Relaxed structures: P-3m1 ZrS2(0001) on Pm-3m TlBr(110)

11 cells of ZrS2(0001) on 6 of TlBr(110), with [5-4-10] along [1-12]; the film is strained by +4.7% and −1.8% in the plane and −0.6% along its normal. The learned potential PET-MAD placed the film on the substrate, for up to three pairs of terminations. DFT then relaxed up to 6 Å on each side of the interface, with the rest of the substrate held and the rest of the film rigid, and the same atoms of each slab alone.

The interface (42 Br, 88 S, 42 Tl and 44 Zr atoms), relaxed in r2SCAN+rVV10:
216
Lattice="7.9045 5.5893 0 -7.9045 11.1787 0 0 0 53.76" pbc="T T F"
Br 1.959 2.802 6.768
Tl -0.016 5.584 6.762
Tl 3.936 5.584 6.762
Tl 7.888 5.584 6.762
Br -1.994 8.392 6.768
Br 1.959 8.392 6.768
Br 5.911 8.392 6.768
Tl -3.969 11.173 6.762
Tl -0.016 11.173 6.762
Tl 3.936 11.173 6.762
Br -1.994 13.981 6.768
Br 1.959 13.981 6.768
Tl -0.005 2.797 9.513
Tl 3.947 2.797 9.513
Br -1.987 5.594 9.505
Br 1.966 5.594 9.505
Br 5.918 5.594 9.505
Tl -3.958 8.387 9.513
Tl -0.005 8.387 9.513
Tl 3.947 8.387 9.513
Br -5.939 11.183 9.505
Br -1.987 11.183 9.505
Br 1.966 11.183 9.505
Tl -0.005 13.976 9.513
Tl 0 0 12.385
Br -1.976 2.795 12.385
Br 1.976 2.795 12.385
Tl -3.952 5.589 12.385
Tl 0 5.589 12.385
Tl 3.952 5.589 12.385
Br -5.928 8.384 12.385
Br -1.976 8.384 12.385
Br 1.976 8.384 12.385
Tl -3.952 11.179 12.385
Tl 0 11.179 12.385
Br -1.976 13.973 12.385
Tl 0 2.795 15.18
Tl 3.952 2.795 15.18
Br -1.976 5.589 15.18
Br 1.976 5.589 15.18
Br 5.928 5.589 15.18
Tl -3.952 8.384 15.18
Tl 0 8.384 15.18
Tl 3.952 8.384 15.18
Br -5.928 11.179 15.18
Br -1.976 11.179 15.18
Br 1.976 11.179 15.18
Tl 0 13.973 15.18
Tl 0 0 17.974
Br -1.976 2.795 17.974
Br 1.976 2.795 17.974
Tl -3.952 5.589 17.974
Tl 0 5.589 17.974
Tl 3.952 5.589 17.974
Br -5.928 8.384 17.974
Br -1.976 8.384 17.974
Br 1.976 8.384 17.974
Tl -3.952 11.179 17.974
Tl 0 11.179 17.974
Br -1.976 13.973 17.974
Tl 0.013 2.819 20.816
Br -1.987 5.581 20.832
Br 1.979 5.579 20.846
Br 5.92 5.601 20.826
Tl -3.954 8.357 20.817
Tl 0.011 8.369 20.83
Tl 3.954 8.402 20.829
Br -5.912 11.179 20.798
Br -1.936 11.161 20.849
Tl -3.936 13.983 20.815
Tl -0.009 13.952 20.821
Br 1.96 11.178 20.877
Br 2.041 2.769 23.524
Br -1.929 2.863 23.526
Br -1.996 8.327 23.496
Br 1.979 8.396 23.54
Tl -7.881 11.177 23.451
Tl -3.931 11.185 23.464
Tl -0.009 11.163 23.541
Br -1.965 13.947 23.544
Br 1.9 13.974 23.503
Tl 0.004 5.59 23.591
Tl 3.978 5.599 23.592
Tl 3.927 11.172 23.596
S 0.726 3.07 26.777
S 4.331 4.092 26.764
S -2.125 5.606 26.761
S 1.472 6.612 26.779
S 5.05 7.628 26.789
S -4.982 8.139 26.798
S -1.399 9.174 26.795
S 2.186 10.191 26.77
S -4.267 11.693 26.772
S -0.667 12.698 26.778
S 0.038 16.279 26.765
Zr -0.724 1.536 28.197
Zr 2.862 2.547 28.159
Zr 0.012 5.079 28.208
Zr 3.601 6.106 28.222
Zr -2.868 7.633 28.2
Zr 0.716 8.644 28.182
Zr 4.314 9.654 28.185
Zr -5.731 10.16 28.199
Zr -2.123 11.184 28.222
Zr 1.461 12.206 28.217
Zr -1.439 14.733 28.158
S 1.422 1.012 29.597
S -1.468 3.553 29.613
S 2.135 4.554 29.616
S 5.737 5.567 29.608
S -0.733 7.106 29.61
S 2.845 8.132 29.61
S -3.608 9.655 29.621
S 0 10.663 29.629
S 3.593 11.672 29.62
S -2.9 13.22 29.59
S 0.688 14.234 29.602
S 0.647 3.013 32.588
S 4.24 4.03 32.588
S -2.228 5.554 32.588
S 1.365 6.57 32.588
S 4.958 7.587 32.588
S -5.102 8.095 32.588
S -1.509 9.111 32.588
S 2.084 10.127 32.588
S -4.383 11.651 32.588
S -0.79 12.668 32.588
S -0.072 16.225 32.588
Zr -0.813 1.482 34.006
Zr 2.78 2.498 34.006
Zr -0.095 5.039 34.006
Zr 3.498 6.055 34.006
Zr -2.969 7.579 34.006
Zr 0.624 8.596 34.006
Zr 4.217 9.612 34.006
Zr -5.844 10.12 34.006
Zr -2.251 11.136 34.006
Zr 1.342 12.152 34.006
Zr -1.532 14.693 34.006
S 1.317 0.965 35.424
S -1.557 3.505 35.424
S 2.036 4.522 35.424
S 5.629 5.538 35.424
S -0.839 7.062 35.424
S 2.754 8.079 35.424
S -3.713 9.603 35.424
S -0.12 10.619 35.424
S 3.473 11.635 35.424
S -2.994 13.16 35.424
S 0.599 14.176 35.424
S 0.647 3.013 38.411
S 4.24 4.03 38.411
S -2.228 5.554 38.411
S 1.365 6.57 38.411
S 4.958 7.587 38.411
S -5.102 8.095 38.411
S -1.509 9.111 38.411
S 2.084 10.127 38.411
S -4.383 11.651 38.411
S -0.79 12.668 38.411
S -0.072 16.225 38.411
Zr -0.813 1.482 39.829
Zr 2.78 2.498 39.829
Zr -0.095 5.039 39.829
Zr 3.498 6.055 39.829
Zr -2.969 7.579 39.829
Zr 0.624 8.596 39.829
Zr 4.217 9.612 39.829
Zr -5.844 10.12 39.829
Zr -2.251 11.136 39.829
Zr 1.342 12.152 39.829
Zr -1.532 14.693 39.829
S 1.317 0.965 41.246
S -1.557 3.505 41.246
S 2.036 4.522 41.246
S 5.629 5.538 41.246
S -0.839 7.062 41.246
S 2.754 8.079 41.246
S -3.713 9.603 41.246
S -0.12 10.619 41.246
S 3.473 11.635 41.246
S -2.994 13.16 41.246
S 0.599 14.176 41.246
S 0.583 2.988 44.173
S 4.176 4.004 44.173
S -2.291 5.528 44.173
S 1.302 6.545 44.173
S 4.895 7.561 44.173
S -5.165 8.069 44.173
S -1.572 9.085 44.173
S 2.02 10.101 44.173
S -4.447 11.626 44.173
S -0.854 12.642 44.173
S -0.135 16.199 44.173
Zr -0.882 1.449 45.587
Zr 2.711 2.465 45.587
Zr -0.164 5.006 45.587
Zr 3.429 6.022 45.587
Zr -3.038 7.546 45.587
Zr 0.555 8.563 45.587
Zr 4.148 9.579 45.587
Zr -5.912 10.087 45.587
Zr -2.32 11.103 45.587
Zr 1.273 12.12 45.587
Zr -1.601 14.66 45.587
S 1.249 0.938 47.002
S -1.625 3.479 47.002
S 1.968 4.495 47.002
S 5.561 5.511 47.002
S -0.907 7.036 47.002
S 2.686 8.052 47.002
S -3.781 9.576 47.002
S -0.188 10.593 47.002
S 3.405 11.609 47.002
S -3.062 13.133 47.002
S 0.53 14.15 47.002

The strained slab of P-3m1 ZrS2(0001) alone (88 S and 44 Zr atoms), relaxed in r2SCAN+rVV10:
132
Lattice="7.9045 5.5893 0 -7.9045 11.1787 0 0 0 33.6" pbc="T T F"
S 0.748 3.059 6.715
S 4.341 4.075 6.715
S -2.127 5.599 6.715
S 1.466 6.615 6.715
S 5.059 7.632 6.715
S -5.001 8.14 6.715
S -1.408 9.156 6.715
S 2.185 10.172 6.715
S -4.282 11.697 6.715
S -0.69 12.713 6.715
S 0.029 16.27 6.715
Zr -0.716 1.52 8.13
Zr 2.877 2.536 8.13
Zr 0.003 5.077 8.13
Zr 3.595 6.093 8.13
Zr -2.872 7.617 8.13
Zr 0.721 8.634 8.13
Zr 4.314 9.65 8.13
Zr -5.746 10.158 8.13
Zr -2.153 11.174 8.13
Zr 1.44 12.19 8.13
Zr -1.435 14.731 8.13
S 1.413 1.007 9.543
S -1.462 3.548 9.543
S 2.131 4.564 9.543
S 5.724 5.58 9.543
S -0.743 7.105 9.543
S 2.85 8.121 9.543
S -3.617 9.645 9.543
S -0.024 10.661 9.543
S 3.569 11.678 9.543
S -2.899 13.202 9.543
S 0.694 14.218 9.543
S 0.659 3.022 12.471
S 4.252 4.038 12.471
S -2.215 5.562 12.471
S 1.378 6.578 12.471
S 4.971 7.595 12.471
S -5.09 8.103 12.471
S -1.497 9.119 12.471
S 2.096 10.135 12.471
S -4.371 11.66 12.471
S -0.778 12.676 12.471
S -0.059 16.233 12.471
Zr -0.801 1.49 13.889
Zr 2.792 2.506 13.889
Zr -0.083 5.047 13.889
Zr 3.51 6.063 13.889
Zr -2.957 7.588 13.889
Zr 0.636 8.604 13.889
Zr 4.229 9.62 13.889
Zr -5.831 10.128 13.889
Zr -2.238 11.144 13.889
Zr 1.355 12.161 13.889
Zr -1.52 14.701 13.889
S 1.33 0.973 15.307
S -1.545 3.514 15.307
S 2.048 4.53 15.307
S 5.641 5.546 15.307
S -0.826 7.07 15.307
S 2.767 8.087 15.307
S -3.701 9.611 15.307
S -0.108 10.627 15.307
S 3.485 11.643 15.307
S -2.982 13.168 15.307
S 0.611 14.184 15.307
S 0.659 3.022 18.294
S 4.252 4.038 18.294
S -2.215 5.562 18.294
S 1.378 6.578 18.294
S 4.971 7.595 18.294
S -5.09 8.103 18.294
S -1.497 9.119 18.294
S 2.096 10.135 18.294
S -4.371 11.66 18.294
S -0.778 12.676 18.294
S -0.059 16.233 18.294
Zr -0.801 1.49 19.712
Zr 2.792 2.506 19.712
Zr -0.083 5.047 19.712
Zr 3.51 6.063 19.712
Zr -2.957 7.588 19.712
Zr 0.636 8.604 19.712
Zr 4.229 9.62 19.712
Zr -5.831 10.128 19.712
Zr -2.238 11.144 19.712
Zr 1.355 12.161 19.712
Zr -1.52 14.701 19.712
S 1.33 0.973 21.129
S -1.545 3.514 21.129
S 2.048 4.53 21.129
S 5.641 5.546 21.129
S -0.826 7.07 21.129
S 2.767 8.087 21.129
S -3.701 9.611 21.129
S -0.108 10.627 21.129
S 3.485 11.643 21.129
S -2.982 13.168 21.129
S 0.611 14.184 21.129
S 0.596 2.996 24.056
S 4.189 4.012 24.056
S -2.279 5.537 24.056
S 1.314 6.553 24.056
S 4.907 7.569 24.056
S -5.153 8.077 24.056
S -1.56 9.093 24.056
S 2.033 10.11 24.056
S -4.435 11.634 24.056
S -0.842 12.65 24.056
S -0.123 16.207 24.056
Zr -0.87 1.457 25.47
Zr 2.723 2.473 25.47
Zr -0.151 5.014 25.47
Zr 3.442 6.03 25.47
Zr -3.026 7.555 25.47
Zr 0.567 8.571 25.47
Zr 4.16 9.587 25.47
Zr -5.9 10.095 25.47
Zr -2.307 11.111 25.47
Zr 1.286 12.128 25.47
Zr -1.589 14.668 25.47
S 1.261 0.947 26.885
S -1.613 3.487 26.885
S 1.98 4.503 26.885
S 5.573 5.52 26.885
S -0.894 7.044 26.885
S 2.698 8.06 26.885
S -3.769 9.585 26.885
S -0.176 10.601 26.885
S 3.417 11.617 26.885
S -3.05 13.142 26.885
S 0.543 14.158 26.885
